Relaxed structures: Fm-3m Ir(111) on P63/mmc Sc2O2S(0001)

7 cells of Ir(111) on 4 of Sc2O2S(0001), with [3-1-2] along [11-20]; the film is strained by −1.6% and −1.6% in the plane and +1.0% along its normal. The learned potential PET-MAD placed the film on the substrate, for up to three pairs of terminations. DFT then relaxed up to 6 Å on each side of the interface, with the rest of the substrate held and the rest of the film rigid, and the same atoms of each slab alone.

The interface (Ir42O24S12Sc24), relaxed in r2SCAN+rVV10:
102
Lattice="7.0548 0 0 -3.5274 6.1096 0 0 0 44.8" pbc="T T F"
O -0.003 2.038 7.132
O 3.525 2.038 7.132
O -1.766 5.092 7.132
O 1.761 5.092 7.132
Sc 1.759 1.018 7.708
Sc 5.287 1.018 7.708
Sc -0.004 4.072 7.708
Sc 3.523 4.072 7.708
S 1.76 3.054 9.491
S 5.287 3.054 9.491
S -0.004 6.109 9.491
S 3.523 6.109 9.491
Sc 1.76 1.016 11.28
Sc 5.288 1.016 11.28
Sc -0.003 4.071 11.28
Sc 3.524 4.071 11.28
O -0.004 2.036 11.795
O 3.523 2.036 11.795
O -1.768 5.091 11.795
O 1.76 5.091 11.795
O 1.764 1.018 13.426
O 5.291 1.018 13.426
O 0 4.073 13.426
O 3.527 4.073 13.426
Sc 0 2.036 13.949
Sc 3.527 2.036 13.949
Sc -1.764 5.091 13.949
Sc 1.764 5.091 13.949
S 0 0 15.742
S 3.527 0 15.742
S -1.764 3.055 15.742
S 1.764 3.055 15.742
Sc 0 2.036 17.535
Sc 3.527 2.036 17.535
Sc -1.764 5.091 17.535
Sc 1.764 5.091 17.535
O 1.764 1.018 18.058
O 5.291 1.018 18.058
O 0 4.073 18.058
O 3.527 4.073 18.058
O 0.001 2.036 19.682
O 3.526 2.038 19.681
O -1.764 5.091 19.695
O 1.763 5.09 19.682
Sc 1.765 1.022 20.202
Sc 5.291 1.018 20.206
Sc 0.002 4.069 20.201
Sc 3.523 4.072 20.202
S 3.555 0.018 22.003
S 7.023 0.015 22.005
S 5.291 3.02 22.003
S 1.763 3.055 21.973
Sc 1.81 0.994 23.749
Sc -0.046 4.041 23.747
Sc 3.52 4.128 23.752
Sc 5.289 1.018 23.904
O -1.764 5.089 24.145
O 0.113 1.991 24.324
O 3.506 2.158 24.324
O 1.662 5.014 24.327
Ir 0.72 1.88 26.401
Ir 3.304 2.743 26.402
Ir 1.263 4.551 26.405
Ir 2.772 0.147 26.622
Ir 5.29 1.023 26.643
Ir -1.266 3.639 26.619
Ir 3.778 5.392 26.621
Ir 1.762 3.058 28.621
Ir 1.254 0.462 28.766
Ir 3.766 1.308 28.795
Ir -0.755 2.199 28.792
Ir 4.264 3.918 28.759
Ir -0.234 4.798 28.757
Ir 2.276 5.669 28.792
Ir -0.248 0.741 30.984
Ir 2.264 1.613 30.981
Ir 4.78 2.48 30.982
Ir 0.258 3.354 30.982
Ir 2.769 4.218 30.982
Ir -1.763 5.097 30.98
Ir 0.76 5.963 30.982
Ir 2.769 0.151 33.225
Ir 5.289 1.024 33.225
Ir 0.753 1.896 33.225
Ir 3.273 2.769 33.225
Ir -1.262 3.642 33.225
Ir 1.257 4.515 33.225
Ir 3.777 5.388 33.225
Ir 1.26 0.443 35.441
Ir 3.779 1.315 35.441
Ir -0.756 2.188 35.441
Ir 1.764 3.061 35.441
Ir 4.283 3.934 35.441
Ir -0.252 4.807 35.441
Ir 2.268 5.679 35.441
Ir -0.252 0.732 37.63
Ir 2.267 1.605 37.63
Ir 4.787 2.478 37.63
Ir 0.252 3.351 37.63
Ir 2.771 4.223 37.63
Ir -1.764 5.096 37.63
Ir 0.756 5.969 37.63

The strained slab of Fm-3m Ir(111) alone (Ir42), relaxed in r2SCAN+rVV10:
42
Lattice="7.0548 0 0 -3.5274 6.1096 0 0 0 25.6" pbc="T T F"
Ir 2.767 0.149 7.27
Ir 5.286 1.022 7.27
Ir 0.751 1.895 7.27
Ir 3.27 2.768 7.27
Ir -1.265 3.64 7.27
Ir 1.255 4.513 7.27
Ir 3.774 5.386 7.27
Ir 1.252 0.441 9.459
Ir 3.772 1.314 9.459
Ir -0.763 2.187 9.459
Ir 1.756 3.059 9.459
Ir 4.276 3.932 9.459
Ir -0.259 4.805 9.459
Ir 2.26 5.678 9.459
Ir -0.254 0.733 11.682
Ir 2.266 1.606 11.682
Ir 4.785 2.479 11.682
Ir 0.25 3.352 11.682
Ir 2.77 4.224 11.682
Ir -1.765 5.097 11.682
Ir 0.754 5.97 11.682
Ir 2.763 0.151 13.925
Ir 5.283 1.024 13.925
Ir 0.748 1.897 13.925
Ir 3.267 2.769 13.925
Ir -1.268 3.642 13.925
Ir 1.252 4.515 13.925
Ir 3.771 5.388 13.925
Ir 1.254 0.443 16.141
Ir 3.774 1.316 16.141
Ir -0.761 2.189 16.141
Ir 1.758 3.061 16.141
Ir 4.278 3.934 16.141
Ir -0.258 4.807 16.141
Ir 2.262 5.68 16.141
Ir -0.258 0.733 18.33
Ir 2.262 1.605 18.33
Ir 4.781 2.478 18.33
Ir 0.246 3.351 18.33
Ir 2.766 4.224 18.33
Ir -1.769 5.096 18.33
Ir 0.75 5.969 18.33
